Relaxed crystal structures

Li2CeAs2 (P-3m1), relaxed in r2SCAN+rVV10:
{"group": "P-3m1", "cell": {"a": 4.245, "c": 6.822}, "sites": [["Ce", "1a", 0, 0, 0], ["As", "2d", "1/3", "2/3", 0.2328], ["Li", "2d", "1/3", "2/3", 0.6222]]}

CeRhAs (Pnma), relaxed in r2SCAN+rVV10:
{"group": "Pnma", "cell": {"a": 7.563, "b": 4.402, "c": 7.156}, "sites": [["Ce", "4c", -0.0098, 0.25, 0.7282], ["Rh", "4c", 0.253, 0.25, 0.0601], ["As", "4c", 0.2837, 0.25, 0.4064]]}

BaCeAs2 (R-3m), relaxed in r2SCAN+rVV10:
{"group": "R-3m", "cell": {"a": 4.376, "c": 22.221}, "sites": [["Ba", "3a", 0, 0, 0], ["Ce", "3b", 0, 0, 0.5], ["As", "6c", 0, 0, 0.2355]]}

Na2BaCe2As4 (R-3m), relaxed in r2SCAN+rVV10:
{"group": "R-3m", "cell": {"a": 4.417, "c": 44.303}, "sites": [["Ba", "3a", 0, 0, 0], ["Ce", "6c", 0, 0, 0.4164], ["As", "6c", 0, 0, 0.2845], ["As", "6c", 0, 0, 0.1166], ["Na", "6c", 0, 0, 0.1873]]}

Na2Ce2RhAs3 (P63/mmc), relaxed in r2SCAN+rVV10:
{"group": "P6_3/mmc", "cell": {"a": 4.347, "c": 22.623}, "sites": [["Ce", "4e", 0, 0, 0.168], ["Rh", "2c", "1/3", "2/3", 0.25], ["As", "2d", "1/3", "2/3", 0.75], ["As", "4f", "1/3", "2/3", 0.1], ["Na", "4f", "1/3", "2/3", 0.9591]]}

CsCe2As3 (P-3m1), relaxed in r2SCAN+rVV10:
{"group": "P-3m1", "cell": {"a": 4.297, "c": 11.706}, "sites": [["Cs", "1a", 0, 0, 0], ["As", "2d", "1/3", "2/3", 0.2325], ["Ce", "2d", "1/3", "2/3", 0.6494], ["As", "1b", 0, 0, 0.5]]}

CeCuAs2 (P4/nmm), relaxed in r2SCAN+rVV10:
{"group": "P4/nmm", "origin": 2, "cell": {"a": 3.979, "c": 9.807}, "sites": [["Ce", "2c", 0.25, 0.25, 0.236], ["Cu", "2b", 0.75, 0.25, 0.5], ["As", "2a", 0.75, 0.25, 0], ["As", "2c", 0.25, 0.25, 0.6525]]}

K2BaCe2As4 (R-3m), relaxed in r2SCAN+rVV10:
{"group": "R-3m", "cell": {"a": 4.474, "c": 48.013}, "sites": [["Ba", "3a", 0, 0, 0], ["Ce", "6c", 0, 0, 0.409], ["As", "6c", 0, 0, 0.2886], ["As", "6c", 0, 0, 0.1063], ["K", "6c", 0, 0, 0.1904]]}

Ba2CeAs2H2 (R-3m), relaxed in r2SCAN+rVV10:
{"group": "R-3m", "cell": {"a": 4.384, "c": 33.204}, "sites": [["Ce", "3a", 0, 0, 0], ["As", "6c", 0, 0, 0.3792], ["Ba", "6c", 0, 0, 0.222], ["H", "6c", 0, 0, 0.1396]]}
